Relaxed surfaces of HgCr2O4 (Fd-3m)

Miller indices refer to the conventional cell with roughly a = 8.7 Å. A slab's termination, or an adsorbate's site, needn't be the most stable one. Unless it was free, the lattice is the bulk crystal's, which may come from another functional.

A (100) slab (24 Cr, 12 Hg and 48 O atoms, net moment 68 μB), relaxed in r2SCAN:
84
Lattice="8.6878 0 0 0 8.6878 0 0 0 27.3117" pbc="T T F"
Hg 7.602 1.086 6.308
O 2.459 0.285 8.251
O 4.057 1.887 8.251
O 6.801 4.631 8.252
O 8.403 6.229 8.252
Hg 5.43 3.258 8.416
Hg 1.086 7.602 8.416
Cr 2.149 2.201 8.479
O 0.195 2.367 8.515
O 1.974 4.146 8.501
Cr 0.03 4.321 8.478
Cr 6.486 6.539 8.478
O 4.541 6.714 8.501
O 6.321 8.493 8.515
Cr 4.367 8.659 8.479
O 1.968 2.374 10.339
O 0.203 4.139 10.338
O 6.312 6.721 10.338
O 4.548 8.485 10.339
Cr 6.573 0.057 10.422
Cr 8.631 2.114 10.422
Cr 2.228 4.399 10.414
Cr 4.288 6.46 10.414
O 8.501 0.186 10.571
O 6.702 1.986 10.571
O 4.16 4.528 10.57
O 2.355 6.332 10.57
Hg 3.258 1.086 11.559
Hg 7.602 5.43 11.553
O 6.702 0.186 12.406
O 8.501 1.986 12.406
O 2.361 4.533 12.401
O 4.155 6.326 12.401
Cr 4.352 4.335 12.546
Cr 2.163 6.524 12.546
Cr 6.509 2.179 12.552
Cr 0.007 8.681 12.552
O 4.533 2.359 12.761
O 6.329 4.156 12.759
O 0.187 6.704 12.759
O 1.983 8.5 12.761
Hg 1.096 3.258 13.656
Hg 5.42 7.602 13.656
O 6.329 2.36 14.553
O 4.533 4.157 14.551
O 1.983 6.703 14.551
O 0.187 8.5 14.553
Cr 4.352 2.181 14.766
Cr 6.509 4.337 14.759
Cr 0.007 6.523 14.759
Cr 2.163 8.679 14.766
O 4.155 0.19 14.911
O 2.361 1.982 14.911
O 8.501 4.53 14.906
O 6.702 6.33 14.906
Hg 7.602 1.086 15.758
Hg 3.258 5.43 15.752
O 2.355 0.184 16.742
O 4.16 1.988 16.742
O 6.702 4.53 16.741
O 8.501 6.329 16.741
Cr 4.288 0.055 16.898
Cr 2.228 2.116 16.898
Cr 8.631 4.401 16.89
Cr 6.573 6.458 16.89
O 0.203 2.377 16.973
O 1.968 4.141 16.973
O 4.548 6.718 16.973
O 6.312 8.483 16.973
Cr 0.03 2.195 18.834
O 1.974 2.37 18.811
O 0.195 4.149 18.797
Cr 2.149 4.315 18.833
Cr 4.367 6.545 18.833
O 6.321 6.711 18.797
O 4.541 8.49 18.811
Cr 6.486 8.665 18.834
Hg 5.43 3.258 18.895
Hg 1.086 7.602 18.895
O 8.403 0.287 19.06
O 6.801 1.885 19.06
O 4.057 4.629 19.06
O 2.459 6.231 19.06
Hg 7.602 5.43 21.003

A (100) slab (24 Cr, 12 Hg and 48 O atoms, net moment 68 μB), relaxed in r2SCAN:
84
Lattice="8.6878 0 0 0 8.6878 0 0 0 27.3117" pbc="T T F"
Hg 7.602 1.086 6.212
O 2.458 0.289 8.268
O 4.058 1.883 8.268
O 6.805 4.63 8.267
O 8.399 6.23 8.267
Hg 5.435 3.253 8.432
Hg 1.081 7.607 8.432
Cr 2.147 2.206 8.487
O 0.196 2.368 8.504
O 1.976 4.148 8.491
Cr 0.034 4.319 8.487
Cr 6.482 6.54 8.487
O 4.54 6.711 8.491
O 6.32 8.491 8.504
Cr 4.368 8.654 8.487
O 1.967 2.378 10.343
O 0.206 4.139 10.342
O 6.31 6.721 10.342
O 4.549 8.481 10.343
Cr 6.572 0.056 10.426
Cr 8.631 2.116 10.426
Cr 2.229 4.402 10.419
Cr 4.287 6.458 10.419
O 8.511 0.178 10.577
O 6.693 1.994 10.577
O 4.172 4.516 10.576
O 2.344 6.344 10.576
Hg 3.258 1.086 11.561
Hg 7.602 5.43 11.561
O 6.706 0.189 12.41
O 8.498 1.983 12.41
O 2.363 4.536 12.406
O 4.153 6.324 12.406
Cr 6.508 2.179 12.549
Cr 4.352 4.335 12.543
Cr 2.164 6.525 12.543
Cr 0.008 8.68 12.549
O 4.533 2.36 12.761
O 6.327 4.154 12.759
O 0.189 6.706 12.759
O 1.983 8.5 12.761
Hg 1.093 3.258 13.656
Hg 5.423 7.602 13.656
O 6.327 2.362 14.553
O 4.533 4.156 14.551
O 1.983 6.704 14.551
O 0.189 8.498 14.553
Cr 4.352 2.181 14.768
Cr 6.508 4.336 14.763
Cr 0.008 6.523 14.763
Cr 2.164 8.679 14.768
O 4.153 0.192 14.905
O 2.363 1.98 14.905
O 8.498 4.533 14.901
O 6.706 6.327 14.901
Hg 7.602 1.086 15.751
Hg 3.258 5.43 15.75
O 2.344 0.172 16.736
O 4.172 2 16.736
O 6.693 4.521 16.735
O 8.511 6.338 16.735
Cr 4.287 0.058 16.893
Cr 2.229 2.114 16.893
Cr 8.631 4.4 16.885
Cr 6.572 6.46 16.885
O 0.206 2.377 16.97
O 1.967 4.137 16.969
O 4.549 6.722 16.969
O 6.31 8.483 16.97
Cr 0.034 2.197 18.825
O 1.976 2.368 18.82
O 0.196 4.148 18.807
Cr 2.147 4.31 18.824
Cr 4.368 6.55 18.824
O 6.32 6.712 18.807
O 4.54 8.492 18.82
Cr 6.482 8.663 18.825
Hg 5.435 3.263 18.88
Hg 1.081 7.597 18.88
O 8.399 0.286 19.045
O 6.805 1.886 19.045
O 4.058 4.633 19.044
O 2.458 6.227 19.044
Hg 7.602 5.43 21.099

A (100) slab (12 Cr, 6 Hg and 24 O atoms, net moment 34 μB), relaxed in r2SCAN with the first 14 atoms held:
42
Lattice="6.1432 0 0 0 6.1432 0 0 0 26.4073" pbc="T T F"
O 3.328 3.072 11.484
O 5.886 3.072 11.484
Cr 4.607 1.536 11.665
Cr 4.607 4.607 11.665
O 3.328 0 11.847
O 5.886 0 11.847
Hg 1.536 3.072 12.751
O 4.607 1.279 13.656
O 4.607 4.864 13.656
Cr 0 0 13.837
Cr 3.072 0 13.837
O 1.536 1.279 14.019
O 1.536 4.864 14.019
Hg 4.607 3.072 14.923
O 0.407 0 7.356
O 2.665 0 7.356
Hg 4.607 0 7.544
Cr 1.536 1.581 7.574
O 0.277 3.072 7.578
O 2.794 3.072 7.578
Cr 1.536 4.562 7.574
O 1.536 1.83 9.426
O 1.536 4.313 9.426
Cr 3.156 3.072 9.506
Cr 6.058 3.072 9.506
O 4.607 1.784 9.674
O 4.607 4.359 9.674
Hg 1.536 0 10.626
O 0.257 0 15.835
O 2.815 0 15.835
Cr 1.536 1.45 15.998
Cr 1.536 4.693 15.998
O 0.295 3.072 16.089
O 2.776 3.072 16.089
O 1.536 1.809 17.918
Cr 0.038 3.072 17.948
Cr 3.033 3.072 17.948
O 1.536 4.334 17.918
Hg 4.607 0 18.021
O 4.607 1.941 18.17
O 4.607 4.202 18.17
Hg 1.536 0 20.195

A (311) slab (16 Cr, 8 Hg and 32 O atoms, net moment 46 μB), relaxed in r2SCAN with the first 22 atoms held:
56
Lattice="6.1432 0 0 -3.0716 10.1873 0 0 0 24.7579" pbc="T T F"
Cr 1.536 2.315 10.579
Cr 0 7.409 10.579
Cr 3.072 7.409 10.579
Hg 4.607 0.463 10.906
O -1.536 8.643 10.96
O 1.536 8.489 11.288
O 0.257 3.627 11.398
O 2.815 3.627 11.398
Cr 1.536 5.094 11.888
O 0.257 6.56 12.379
O 2.815 6.56 12.379
O 1.536 1.699 12.488
O 4.607 1.544 12.817
Hg -1.536 9.724 12.871
Cr 0 2.778 13.198
Cr 3.072 2.778 13.198
Cr 1.536 7.872 13.198
Hg -1.536 6.02 13.525
O 1.536 4.013 13.579
O 4.607 3.858 13.908
O 0.257 9.184 14.017
O 2.815 9.184 14.017
Hg 1.41 8.482 6.832
O 3.521 6.071 7.132
O 4.603 0.641 7.382
O 1.536 0.503 7.593
Cr -0.057 1.608 8.018
Cr 3.117 1.573 8.025
Hg 2.314 4.708 7.984
Cr -1.661 7.145 8.156
O 4.587 2.836 8.305
O 1.534 2.905 8.607
O -0.239 8.282 8.819
O 3.266 8.32 8.819
Cr -1.53 9.693 9.259
O 0.275 0.993 9.79
O 2.791 0.976 9.8
O -1.542 6.316 9.857
Hg 4.655 4.04 10.073
O 1.548 6.151 10.177
Cr 4.597 0.447 14.548
O -0.216 1.897 14.998
O 3.339 1.984 15.049
O 1.541 7.222 15.077
O -1.588 7.032 15.5
Hg 1.96 5.059 15.555
Cr 4.721 3.286 15.715
Cr 3.011 8.404 15.756
Cr 0.029 8.298 15.902
Hg 1.638 1.085 16
O 1.537 9.563 16.207
O -0.036 4.4 16.393
O -1.604 9.279 16.518
O 3.666 4.551 16.722
Cr -1.016 5.839 16.846
O 0.027 7.124 17.408

A (210) slab (24 Cr, 12 Hg and 48 O atoms, net moment 70 μB), relaxed in r2SCAN with the first 30 atoms held:
84
Lattice="8.6878 0 0 -4.3439 9.7132 0 0 0 25.6938" pbc="T T F"
Hg 3.258 5.342 10.783
O 0.182 8.661 11.025
O 6.697 4.129 11.188
Cr 0 3.885 11.269
Cr 2.172 8.742 11.269
O 1.99 3.642 11.35
O 4.162 8.823 11.512
Hg 5.43 2.428 11.755
O -0.182 5.747 11.997
Cr 0 0.971 12.24
O 1.99 1.215 12.159
Cr -2.172 5.828 12.24
O 6.697 0.728 12.321
O 4.525 5.909 12.484
Hg -1.086 9.228 12.726
O 0.182 2.833 12.968
O 2.353 8.014 13.13
Cr 2.172 2.914 13.212
Cr 4.344 7.771 13.212
O -2.353 7.527 13.293
O 4.162 2.995 13.455
Hg 1.086 6.314 13.697
O 4.162 9.632 13.939
O 6.334 5.1 14.102
Cr 6.516 0 14.183
Cr 4.344 4.857 14.183
O 2.353 4.613 14.264
O 4.525 0.081 14.426
Hg -1.086 3.4 14.669
O 4.525 6.718 14.911
O 3.095 4.989 6.829
O 0.531 0.813 7.061
Cr 2.223 0.989 7.616
O 6.129 5.651 7.555
Cr 4.423 5.847 7.643
O 4.2 1.031 7.679
Hg 7.731 1.807 7.923
Hg 1.428 4.798 8.055
O 3.869 7.479 8.071
O 2.339 2.655 8.486
Cr 4.353 2.747 8.494
O 6.258 3.016 8.538
Cr 2.024 7.853 8.538
O 0.134 7.853 8.591
O 4.53 4.696 9.132
O 2.35 0.184 9.321
Cr 6.523 4.809 9.276
Cr 0.015 9.689 9.332
O 2.009 9.486 9.402
O -0.118 4.94 9.46
Hg -3.382 8.226 9.694
O 4.109 1.817 10.127
O 1.944 7.026 10.227
Cr 2.094 1.933 10.342
Cr -0.069 6.83 10.274
O -2.028 6.548 10.353
O 0.151 2.03 10.538
O 2.341 2.19 15.068
Cr -2.223 6.801 15.092
O 6.317 1.711 15.235
Cr 4.31 1.944 15.177
O -0.205 6.952 15.34
Hg 0.971 0.593 15.651
O 4.158 3.829 15.917
O -2.008 8.542 16.081
Cr 0.065 8.819 16.122
O 1.988 8.973 16.054
Cr 2.181 3.894 16.174
O 0.134 4.053 16.422
O 4.491 0.92 16.852
O 1.961 5.697 16.946
Cr 0.072 5.991 16.942
Cr 6.439 0.983 17.002
O -1.946 6.116 16.981
O -0.342 0.97 17.316
Hg 5.671 4.212 17.477
Hg 3.562 6.813 17.461
Cr 0.043 2.702 17.792
O -0.132 7.682 17.836
Cr -1.986 7.927 17.773
O 1.849 2.979 17.868
O 6.766 2.569 18.139
O 5.095 7.739 18.414
Hg 2.516 0.755 18.624
